Relaxed structures: monolayer ZrS3 on Mg(0001)

The learned potential PET-MAD placed the sheet on the contact. DFT then relaxed the sheet and the contact's outer planes.

The sheet on a slab of the contact (Mg80S54Zr18), relaxed in r2SCAN+rVV10:
152
Lattice="10.9039 0 0 0 15.4644 0 0 0 30.6383" pbc="T T F"
Mg 1.817 0 7.427
Mg 7.269 0 7.427
Mg 4.543 1.546 7.427
Mg 9.995 1.546 7.427
Mg 1.817 3.093 7.427
Mg 7.269 3.093 7.427
Mg 4.543 4.639 7.427
Mg 9.995 4.639 7.427
Mg 1.817 6.186 7.427
Mg 7.269 6.186 7.427
Mg 4.543 7.732 7.427
Mg 9.995 7.732 7.427
Mg 1.817 9.279 7.427
Mg 7.269 9.279 7.427
Mg 4.543 10.825 7.427
Mg 9.995 10.825 7.427
Mg 1.817 12.371 7.427
Mg 7.269 12.371 7.427
Mg 4.543 13.918 7.427
Mg 9.995 13.918 7.427
Mg 0 0 10.038
Mg 5.452 0 10.038
Mg 2.726 1.546 10.038
Mg 8.178 1.546 10.038
Mg 0 3.093 10.038
Mg 5.452 3.093 10.038
Mg 2.726 4.639 10.038
Mg 8.178 4.639 10.038
Mg 0 6.186 10.038
Mg 5.452 6.186 10.038
Mg 2.726 7.732 10.038
Mg 8.178 7.732 10.038
Mg 0 9.279 10.038
Mg 5.452 9.279 10.038
Mg 2.726 10.825 10.038
Mg 8.178 10.825 10.038
Mg 0 12.371 10.038
Mg 5.452 12.371 10.038
Mg 2.726 13.918 10.038
Mg 8.178 13.918 10.038
Mg 1.817 0 12.614
Mg 7.269 0 12.614
Mg 4.543 1.546 12.614
Mg 9.995 1.546 12.614
Mg 1.817 3.093 12.614
Mg 7.269 3.093 12.614
Mg 4.543 4.639 12.614
Mg 9.995 4.639 12.614
Mg 1.817 6.186 12.614
Mg 7.269 6.186 12.614
Mg 4.543 7.732 12.614
Mg 9.995 7.732 12.614
Mg 1.817 9.279 12.614
Mg 7.269 9.279 12.614
Mg 4.543 10.825 12.614
Mg 9.995 10.825 12.614
Mg 1.817 12.371 12.614
Mg 7.269 12.371 12.614
Mg 4.543 13.918 12.614
Mg 9.995 13.918 12.614
Mg 8.21 1.508 15.048
Mg 8.207 4.66 15.01
Mg 5.472 9.286 15.039
Mg 5.466 12.37 15.032
Mg 5.458 0.006 15.143
Mg 8.209 7.769 15.055
Mg 0.036 9.284 15.057
Mg 0.04 12.37 15.054
Mg 8.213 13.867 15.106
Mg 0.058 0.011 15.16
Mg 2.742 1.586 15.189
Mg 0.034 3.107 15.182
Mg 5.492 3.106 15.167
Mg 2.741 4.628 15.191
Mg 0.056 6.194 15.173
Mg 5.463 6.197 15.162
Mg 2.753 7.704 15.221
Mg 8.216 10.827 15.187
Mg 2.756 13.954 15.223
Mg 2.766 10.816 15.32
S 0.939 1.745 17.192
S 4.559 1.754 17.176
S 0.927 4.588 17.186
S 4.57 4.587 17.165
S 8.204 7.019 17.418
S 0.957 7.21 17.368
S 4.537 7.205 17.364
S 8.209 9.595 17.441
S 0.956 9.692 17.403
S 4.529 9.681 17.378
S 0.945 12.196 17.428
S 4.533 12.195 17.395
S 8.209 12.202 17.388
S 0.952 14.625 17.404
S 4.539 14.634 17.387
S 8.207 14.885 17.376
S 8.203 1.974 17.472
S 8.202 4.463 17.466
Zr 2.75 0.575 18.825
Zr 6.375 0.605 18.846
Zr 2.75 5.798 18.803
Zr 6.364 5.789 18.844
Zr 10.037 5.793 18.848
Zr 10.028 0.6 18.853
Zr 2.745 10.93 18.948
Zr 6.405 10.926 18.878
Zr 9.996 10.927 18.894
S 2.751 3.191 19.707
S 6.344 3.197 19.762
S 10.057 3.197 19.767
S 2.748 8.361 19.836
S 6.375 8.354 19.829
S 10.026 8.353 19.837
S 2.749 13.492 19.848
S 6.387 13.501 19.827
S 10.012 13.502 19.838
S 0.95 0.611 20.709
S 4.552 0.612 20.706
S 8.198 0.623 20.715
S 0.959 5.777 20.7
S 4.542 5.776 20.698
S 8.199 5.772 20.709
S 0.915 10.928 20.786
S 4.587 10.928 20.774
S 8.193 10.927 20.771
Zr 0.946 3.196 21.614
Zr 4.553 3.196 21.614
Zr 8.201 3.199 21.612
Zr 0.932 8.345 21.696
Zr 4.566 8.345 21.69
Zr 8.2 8.34 21.685
Zr 0.927 13.51 21.699
Zr 4.571 13.509 21.693
Zr 8.199 13.515 21.691
S 2.75 2.16 23.189
S 6.381 2.164 23.176
S 10.022 2.164 23.176
S 2.75 4.233 23.186
S 6.38 4.234 23.174
S 10.023 4.234 23.174
S 6.383 7.296 23.249
S 2.751 7.305 23.258
S 10.016 7.296 23.252
S 2.751 9.378 23.261
S 6.386 9.369 23.258
S 10.013 9.369 23.26
S 2.751 12.478 23.263
S 6.386 12.486 23.265
S 10.012 12.486 23.267
S 2.751 14.551 23.257
S 6.383 14.559 23.254
S 10.015 14.559 23.257
